Relaxed structures: C2/c BiO2(100) on Pnma SrCaGe(001)

3 cells of BiO2(100) on 2 of SrCaGe(001), with [010] along [010]; the film is strained by −3.0% and −4.7% in the plane and +3.0% along its normal. The learned potential PET-MAD placed the film on the substrate, for up to three pairs of terminations. DFT then relaxed up to 6 Å on each side of the interface, with the rest of the substrate held and the rest of the film rigid, and the same atoms of each slab alone.

The interface (48 Bi, 20 Ca, 20 Ge, 96 O and 20 Sr atoms), relaxed in r2SCAN+rVV10:
204
Lattice="4.9227 0 0 0 16.178 0 0 0 60.48" pbc="T T F"
Sr 3.694 3.718 6.831
Sr 3.694 11.807 6.831
Ca 1.225 7.097 7.648
Ca 1.225 15.186 7.648
Ge 1.229 1.967 7.665
Ge 1.229 10.056 7.665
Ca 3.692 1.132 9.131
Ca 3.692 9.221 9.131
Ge 3.687 6.144 9.267
Ge 3.687 14.233 9.267
Sr 1.23 3.943 10.064
Sr 1.23 12.032 10.064
Sr 1.232 7.968 11.335
Sr 1.232 16.057 11.335
Ge 3.692 2.159 12.022
Ge 3.692 10.248 12.022
Ca 3.692 5.239 12.312
Ca 3.692 13.328 12.312
Ca 1.231 2.85 13.665
Ca 1.231 10.939 13.665
Ge 1.231 5.931 13.955
Ge 1.231 14.02 13.955
Sr 3.692 0.174 14.62
Sr 3.692 8.263 14.62
Sr 3.692 4.219 15.915
Sr 3.692 12.308 15.915
Ge 1.231 1.886 16.579
Ge 1.231 9.975 16.579
Ca 1.231 6.894 16.869
Ca 1.231 14.983 16.869
Ca 3.692 1.195 18.223
Ca 3.692 9.284 18.223
Ge 3.692 6.203 18.513
Ge 3.692 14.292 18.513
Sr 1.231 3.87 19.178
Sr 1.231 11.959 19.178
Sr 1.231 7.915 20.472
Sr 1.231 16.004 20.472
Ge 3.692 2.159 21.137
Ge 3.692 10.248 21.137
Ca 3.692 5.239 21.427
Ca 3.692 13.328 21.427
Ca 1.231 2.85 22.781
Ca 1.231 10.939 22.781
Ge 1.231 5.931 23.071
Ge 1.231 14.02 23.071
Sr 3.698 0.127 23.779
Sr 3.66 8.289 23.804
Sr 3.676 4.128 24.947
Sr 3.717 12.416 25.067
Ge 1.232 1.843 25.541
Ge 1.096 9.81 25.612
Ca 1.197 6.812 26.21
Ca 1.248 15 26.151
Ca 3.709 1.402 27.28
Ca 3.49 9.847 27.471
Ge 3.713 14.509 27.591
Ge 3.891 4.87 27.815
O 4.042 5.212 29.591
O 3.536 9.976 29.636
Bi 3.901 7.684 29.994
Bi 4.12 11.982 30.236
Sr 1.295 14.804 30.177
Sr 1.516 4.721 30.305
Bi 4.083 1.595 30.607
O 2.075 7.178 30.807
O 2.286 12.692 30.992
O 3.221 15.878 30.988
O 2.268 2.482 31.127
O 4.57 7.874 31.909
O 0.253 11.112 31.913
O 0.533 0.364 32.014
O 4.81 13.734 31.965
O 4.777 2.922 32.112
O 0.919 5.337 32.514
Bi 1.327 7.263 33.02
Bi 1.354 12.555 32.99
Bi 3.85 15.314 32.995
Bi 1.406 1.958 33.127
Bi 3.719 4.746 33.113
Bi 3.724 9.822 33.137
O 1.553 9.211 33.59
O 2.04 14.451 33.557
O 3.087 0.927 33.738
O 3.115 6.743 33.904
O 3.018 11.767 33.853
O 2.193 3.465 34.214
O 0.528 1.274 34.907
O 4.52 4.068 34.946
O 0.568 6.789 34.947
O 0.53 12.127 34.898
O 4.536 14.789 34.911
O 4.295 9.523 35.126
Bi 3.782 2.177 36.071
Bi 1.253 4.875 36.07
Bi 3.782 7.57 36.071
Bi 1.253 10.267 36.07
Bi 3.782 12.962 36.071
Bi 1.253 15.66 36.07
O 4.529 0.339 37.195
O 0.508 3.033 37.192
O 4.529 5.732 37.195
O 0.508 8.426 37.192
O 4.529 11.124 37.195
O 0.508 13.819 37.192
O 2.113 0.862 38.236
O 2.924 3.558 38.236
O 2.113 6.255 38.236
O 2.924 8.95 38.236
O 2.113 11.648 38.236
O 2.924 14.343 38.236
Bi 1.287 2.573 39.09
Bi 3.748 5.269 39.089
Bi 1.287 7.966 39.09
Bi 3.748 10.662 39.089
Bi 1.287 13.358 39.09
Bi 3.748 16.055 39.089
O 4.577 1.585 39.946
O 0.458 4.281 39.943
O 4.577 6.977 39.946
O 0.458 9.674 39.943
O 4.577 12.37 39.946
O 0.458 15.067 39.943
O 2.069 2.11 40.984
O 2.964 4.805 40.982
O 2.069 7.503 40.984
O 2.964 10.197 40.982
O 2.069 12.896 40.984
O 2.964 15.59 40.982
Bi 1.321 0.275 42.108
Bi 3.714 2.972 42.107
Bi 1.321 5.667 42.108
Bi 3.714 8.365 42.107
Bi 1.321 11.06 42.108
Bi 3.714 13.757 42.107
O 2.97 1.131 43.229
O 2.068 3.829 43.232
O 2.97 6.524 43.229
O 2.068 9.222 43.232
O 2.97 11.916 43.229
O 2.068 14.615 43.232
O 0.462 1.655 44.273
O 4.574 4.352 44.273
O 0.462 7.048 44.273
O 4.574 9.745 44.273
O 0.462 12.441 44.273
O 4.574 15.138 44.273
Bi 3.749 0.67 45.127
Bi 1.286 3.367 45.126
Bi 3.749 6.063 45.127
Bi 1.286 8.76 45.126
Bi 3.749 11.456 45.127
Bi 1.286 14.152 45.126
O 2.919 2.379 45.98
O 2.115 5.075 45.983
O 2.919 7.771 45.98
O 2.115 10.467 45.983
O 2.919 13.164 45.98
O 2.115 15.86 45.983
O 4.531 0.208 47.021
O 0.503 2.902 47.02
O 4.531 5.601 47.021
O 0.503 8.295 47.02
O 4.531 10.993 47.021
O 0.503 13.688 47.02
Bi 1.253 1.07 48.144
Bi 3.782 3.765 48.145
Bi 1.253 6.462 48.144
Bi 3.782 9.158 48.145
Bi 1.253 11.855 48.144
Bi 3.782 14.55 48.145
O 4.494 1.895 49.246
O 4.494 7.287 49.246
O 4.494 12.68 49.246
O 0.537 4.6 49.286
O 0.537 9.992 49.286
O 0.537 15.385 49.286
O 2.099 2.439 50.23
O 2.099 7.832 50.23
O 2.099 13.225 50.23
O 3 5.046 50.338
O 3 10.439 50.338
O 3 15.831 50.338
Bi 3.682 1.435 51.124
Bi 3.682 6.828 51.124
Bi 3.682 12.221 51.124
Bi 1.315 4.142 51.172
Bi 1.315 9.534 51.172
Bi 1.315 14.927 51.172
O 0.559 0.587 51.855
O 0.559 5.98 51.855
O 0.559 11.372 51.855
O 4.655 3.051 52.033
O 4.655 8.443 52.033
O 4.655 13.836 52.033
O 2.992 1.062 53.042
O 2.992 6.455 53.042
O 2.992 11.848 53.042
O 2.02 3.691 53.058
O 2.02 9.084 53.058
O 2.02 14.476 53.058
Bi 1.126 1.864 53.586
Bi 1.126 7.256 53.586
Bi 1.126 12.649 53.586

The strained slab of C2/c BiO2(100) alone (48 Bi and 96 O atoms), relaxed in r2SCAN+rVV10:
144
Lattice="4.9227 0 0 0 16.178 0 0 0 36" pbc="T T F"
Bi 3.9 1.367 6.543
Bi 3.9 6.759 6.543
Bi 3.9 12.152 6.544
O 2.052 2.179 7.088
O 3.006 4.935 7.065
O 2.052 7.572 7.088
O 3.006 10.328 7.065
O 2.052 12.964 7.088
O 3.005 15.721 7.065
O 0.361 0.195 8.086
O 0.361 5.588 8.086
O 0.361 10.981 8.086
O 4.487 2.665 8.248
O 4.488 8.058 8.248
O 4.488 13.451 8.248
Bi 3.706 4.48 8.94
Bi 3.706 9.873 8.94
Bi 3.706 15.266 8.94
Bi 1.345 1.802 8.99
Bi 1.345 7.194 8.99
Bi 1.345 12.587 8.99
O 2.036 3.57 9.791
O 2.036 8.963 9.791
O 2.036 14.356 9.791
O 2.929 0.793 9.872
O 2.929 6.186 9.872
O 2.929 11.578 9.872
O 4.498 4.026 10.823
O 4.498 9.419 10.823
O 4.498 14.811 10.823
O 0.526 1.341 10.866
O 0.526 6.733 10.866
O 0.526 12.126 10.866
Bi 3.771 2.176 11.963
Bi 1.241 4.873 11.962
Bi 3.771 7.568 11.963
Bi 1.241 10.266 11.962
Bi 3.771 12.961 11.963
Bi 1.241 15.659 11.962
O 4.518 0.338 13.087
O 0.496 3.032 13.084
O 4.518 5.73 13.087
O 0.496 8.425 13.084
O 4.518 11.123 13.087
O 0.496 13.817 13.084
O 2.101 0.861 14.128
O 2.912 3.556 14.128
O 2.101 6.253 14.128
O 2.912 8.949 14.128
O 2.101 11.646 14.128
O 2.912 14.342 14.128
Bi 1.276 2.572 14.982
Bi 3.736 5.268 14.981
Bi 1.276 7.964 14.982
Bi 3.736 10.661 14.981
Bi 1.276 13.357 14.982
Bi 3.736 16.053 14.981
O 4.565 1.583 15.838
O 0.446 4.28 15.835
O 4.565 6.976 15.838
O 0.446 9.673 15.835
O 4.565 12.368 15.838
O 0.446 15.065 15.835
O 2.058 2.109 16.876
O 2.953 4.803 16.874
O 2.058 7.502 16.876
O 2.953 10.196 16.874
O 2.058 12.894 16.876
O 2.953 15.589 16.874
Bi 1.309 0.273 18
Bi 3.703 2.971 17.999
Bi 1.309 5.666 18
Bi 3.703 8.364 17.999
Bi 1.309 11.059 18
Bi 3.703 13.756 17.999
O 2.958 1.13 19.121
O 2.056 3.828 19.124
O 2.958 6.522 19.121
O 2.056 9.221 19.124
O 2.958 11.915 19.121
O 2.056 14.613 19.124
O 0.451 1.654 20.165
O 4.563 4.351 20.165
O 0.451 7.047 20.165
O 4.563 9.744 20.165
O 0.451 12.439 20.165
O 4.563 15.136 20.165
Bi 3.737 0.669 21.019
Bi 1.274 3.366 21.018
Bi 3.737 6.062 21.019
Bi 1.274 8.758 21.018
Bi 3.737 11.455 21.019
Bi 1.274 14.151 21.018
O 2.907 2.377 21.872
O 2.104 5.074 21.875
O 2.907 7.77 21.872
O 2.104 10.466 21.875
O 2.907 13.163 21.872
O 2.104 15.859 21.875
O 4.519 0.207 22.913
O 0.491 2.901 22.911
O 4.519 5.599 22.913
O 0.491 8.294 22.911
O 4.519 10.992 22.913
O 0.491 13.686 22.911
Bi 1.241 1.068 24.036
Bi 3.771 3.764 24.037
Bi 1.241 6.461 24.036
Bi 3.771 9.156 24.037
Bi 1.241 11.854 24.036
Bi 3.771 14.549 24.037
O 4.482 1.893 25.138
O 4.482 7.286 25.138
O 4.482 12.679 25.138
O 0.526 4.598 25.178
O 0.526 9.991 25.178
O 0.526 15.384 25.178
O 2.087 2.438 26.122
O 2.087 7.831 26.122
O 2.087 13.223 26.122
O 2.989 5.045 26.23
O 2.989 10.437 26.23
O 2.989 15.83 26.23
Bi 3.671 1.434 27.016
Bi 3.671 6.827 27.016
Bi 3.671 12.219 27.016
Bi 1.303 4.14 27.064
Bi 1.303 9.533 27.064
Bi 1.303 14.926 27.064
O 0.548 0.586 27.747
O 0.548 5.979 27.747
O 0.548 11.371 27.747
O 4.643 3.049 27.925
O 4.643 8.442 27.925
O 4.643 13.835 27.925
O 2.98 1.061 28.934
O 2.008 3.689 28.95
O 2.98 6.454 28.934
O 2.008 9.082 28.95
O 2.98 11.846 28.934
O 2.008 14.475 28.95
Bi 1.114 1.862 29.478
Bi 1.114 7.255 29.478
Bi 1.114 12.648 29.478
